Relaxed surfaces of BeSb2Sr2 (I-42d)

Miller indices refer to the conventional cell with roughly a = 6.7 Å, c = 13.0 Å. A slab's termination, or an adsorbate's site, needn't be the most stable one. Unless it was free, the lattice is the bulk crystal's, which may come from another functional.

A (100) slab (8 Be, 16 Sb and 16 Sr atoms), relaxed in r2SCAN+rVV10:
40
Lattice="6.707 0 0 0 12.9794 0 0 0 28.814" pbc="T T F"
Be 3.325 3.309 8.565
Sb 1.845 1.677 8.822
Sr 4.945 8.152 8.944
Sr 1.999 11.381 9.277
Sb 4.61 4.971 9.392
Sb 5.386 11.215 9.396
Sr 1.134 4.988 9.57
Sr 5.343 1.393 9.745
Sb 1.645 8.136 9.761
Be 6.638 9.708 11.026
Be 3.323 6.559 11.144
Sr 1.824 1.654 12.298
Sb 5.012 8.064 12.348
Sr 4.577 11.313 12.669
Sb 1.245 11.396 12.669
Sb 2.073 4.903 12.8
Sr 5.426 4.855 12.827
Sb 5.103 1.614 13.114
Sr 1.613 8.156 13.156
Be 0.01 12.976 14.328
Be 3.363 3.248 14.486
Sb 1.75 1.631 15.7
Sr 4.966 8.068 15.658
Sb 5.427 11.321 16.014
Sr 2.073 11.369 15.987
Sb 4.598 4.828 16.145
Sr 1.224 4.911 16.145
Sr 5.177 1.591 16.516
Sb 1.659 8.16 16.466
Be 6.677 9.665 17.67
Be 3.285 6.516 17.788
Sr 1.989 1.852 19.069
Sb 4.998 8.088 19.053
Sr 4.487 11.237 19.244
Sb 2.032 5.009 19.418
Sb 1.257 11.253 19.422
Sr 5.353 4.843 19.537
Sr 1.592 8.072 19.87
Sb 5.199 1.568 19.992
Be 6.678 12.915 20.249

A (100) slab (8 Be, 16 Sb and 16 Sr atoms), relaxed in r2SCAN+rVV10 with the first 12 atoms held:
40
Lattice="6.707 0 0 0 12.9794 0 0 0 29.659" pbc="T T F"
Be 3.354 6.49 13.153
Be 0 9.735 13.153
Sr 1.677 1.622 14.407
Sb 5.03 8.112 14.414
Sb 2.093 4.867 14.83
Sr 5.453 4.867 14.83
Sb 1.261 11.357 14.83
Sr 4.608 11.357 14.83
Sb 5.03 1.622 15.245
Sr 1.677 8.112 15.252
Be 0 0 16.506
Be 3.354 3.245 16.506
Sr 1.677 1.622 7.88
Sb 5.03 1.622 8.471
Be 6.425 0.171 9.962
Be 3.636 3.074 9.962
Sb 1.677 1.622 11.035
Sr 5.03 8.112 11.062
Sb 4.565 4.896 11.318
Sb 5.496 11.328 11.318
Sr 1.236 4.896 11.498
Sr 2.117 11.328 11.498
Sb 1.677 8.112 11.803
Sr 5.03 1.622 12.089
Sb 1.677 1.622 17.729
Sr 5.03 8.112 17.786
Sb 4.631 4.843 18.163
Sb 5.43 11.381 18.163
Sr 1.268 4.825 18.277
Sr 2.086 11.399 18.277
Sb 1.677 8.112 18.503
Sr 5.03 1.622 18.59
Be 3.28 6.521 19.86
Be 0.073 9.703 19.86
Sb 5.03 8.112 21.103
Sb 2.15 4.924 21.494
Sr 5.449 4.975 21.535
Sr 4.611 11.249 21.535
Sb 1.203 11.3 21.494
Sr 1.677 8.112 21.934

A (001) slab (8 Be, 16 Sb and 16 Sr atoms), relaxed in r2SCAN+rVV10 with the first 18 atoms held:
40
Lattice="6.707 0 0 0 13.414 0 0 0 28.3794" pbc="T T F"
Sr 1.677 1.254 12.567
Sb 5.03 2.093 12.567
Sb 1.677 4.614 12.567
Sr 5.03 5.453 12.567
Sr 1.677 7.961 12.567
Sb 5.03 8.8 12.567
Sb 1.677 11.321 12.567
Sr 5.03 12.16 12.567
Be 0 3.354 14.19
Be 0 10.061 14.19
Sb 1.261 1.677 15.812
Sr 4.608 1.677 15.812
Sr 2.099 5.03 15.812
Sb 5.446 5.03 15.812
Sb 1.261 8.384 15.812
Sr 4.608 8.384 15.812
Sr 2.099 11.737 15.812
Sb 5.446 11.737 15.812
Be 3.354 0 9.206
Sb 2.174 1.88 9.246
Sb 4.533 11.534 9.246
Sr 5.629 1.91 9.321
Sb 4.799 4.934 9.342
Sr 1.524 5.235 9.29
Sr 5.184 8.179 9.29
Sb 1.908 8.48 9.342
Sr 1.078 11.504 9.321
Be 3.448 3.414 11.008
Be 3.259 10 11.008
Be 0 0 17.313
Be 0 6.707 17.416
Be 3.354 0 18.76
Sb 5.114 1.31 19.102
Sr 1.467 2.238 19.073
Sr 4.834 4.893 19.118
Sb 1.491 5.354 19.053
Sb 5.216 8.06 19.053
Sr 1.873 8.521 19.118
Sr 5.24 11.176 19.073
Sb 1.593 12.104 19.102

A (101) slab (12 Be, 24 Sb and 24 Sr atoms), relaxed in r2SCAN+rVV10:
60
Lattice="6.707 0 0 0 14.6099 0 0 0 33.2755" pbc="T T F"
Sb 1.254 10.974 7.691
Sr 4.663 11.036 7.716
Sr 1.761 13.961 8.798
Sr 5.015 6.584 8.914
Sb 1.599 6.102 9.528
Sb 5.1 13.638 9.547
Be 0.117 11.621 9.888
Be 3.068 4.308 10.329
Sr 2.089 9.329 10.471
Sb 2.178 2.042 10.629
Sb 5.436 9.304 10.597
Sr 5.519 2.016 10.704
Be 0.027 7.172 11.407
Be 3.411 14.43 11.425
Sb 4.976 5.073 11.797
Sb 1.727 12.4 11.821
Sr 5.071 12.002 12.496
Sr 1.483 4.746 12.71
Sb 1.239 7.847 13.623
Sr 4.574 7.82 13.616
Sr 1.299 0.459 13.653
Sb 4.657 0.457 13.679
Sr 4.965 3.528 14.779
Sr 1.699 10.888 14.76
Sb 1.659 3.146 15.538
Sb 5.037 10.471 15.514
Be 3.355 1.125 15.915
Be 6.704 8.472 15.875
Sb 5.458 6.237 16.587
Sr 2.111 6.261 16.643
Sr 5.465 13.526 16.632
Sb 2.105 13.549 16.688
Be 0.002 4.052 17.361
Be 3.351 11.314 17.401
Sb 5.013 2.03 17.738
Sb 1.683 9.316 17.761
Sr 1.611 1.648 18.496
Sr 5.052 8.899 18.515
Sb 1.304 4.719 19.596
Sr 4.652 4.718 19.623
Sb 4.593 11.939 19.653
Sr 1.221 11.966 19.659
Sr 4.836 0.43 20.566
Sr 1.718 7.785 20.779
Sb 1.623 0.104 21.479
Sb 5.081 7.387 21.455
Be 0.058 5.356 21.851
Be 3.38 12.614 21.869
Sb 5.532 3.134 22.646
Sr 2.165 3.161 22.571
Sb 2.083 10.482 22.679
Sr 5.443 10.458 22.805
Be 6.421 0.869 22.946
Be 3.471 8.165 23.388
Sb 1.746 6.148 23.729
Sb 4.952 13.684 23.747
Sr 1.661 13.202 24.362
Sr 5.114 5.825 24.477
Sr 1.309 8.751 25.56
Sb 4.608 8.812 25.584

A (110) slab (6 Be, 12 Sb and 12 Sr atoms), relaxed in r2SCAN+rVV10:
30
Lattice="8.0379 0 0 -2.4414 7.6582 0 0 0 27.8539" pbc="T T F"
Be 5.359 4.804 7.509
Sb -1.361 6.638 7.538
Sr 1.384 4.895 7.907
Sb 4.059 3.019 8.126
Sr 6.693 0.963 8.453
Sr 2.635 0.624 10.01
Sb 0.469 2.983 10.281
Be 2.931 3.715 10.387
Sr 5.874 4.884 10.594
Sb 2.873 6.392 10.593
Sb 4.184 2.521 12.381
Sr 7.12 1.059 12.539
Be 1.754 7.545 12.662
Sb -0.758 6.79 13.029
Sr 1.555 4.432 13.089
Sr 5.574 4.432 14.765
Sb 3.261 6.79 14.825
Be -2.264 7.545 15.192
Sr 3.101 1.059 15.315
Sb 0.165 2.521 15.473
Sr 1.855 4.884 17.26
Sb -1.146 6.392 17.261
Be -1.088 3.715 17.467
Sb 4.488 2.983 17.573
Sr 6.654 0.624 17.844
Sr 2.674 0.963 19.4
Sb 0.04 3.019 19.728
Sr 5.403 4.895 19.947
Be 1.34 4.804 20.345
Sb 2.658 6.638 20.316
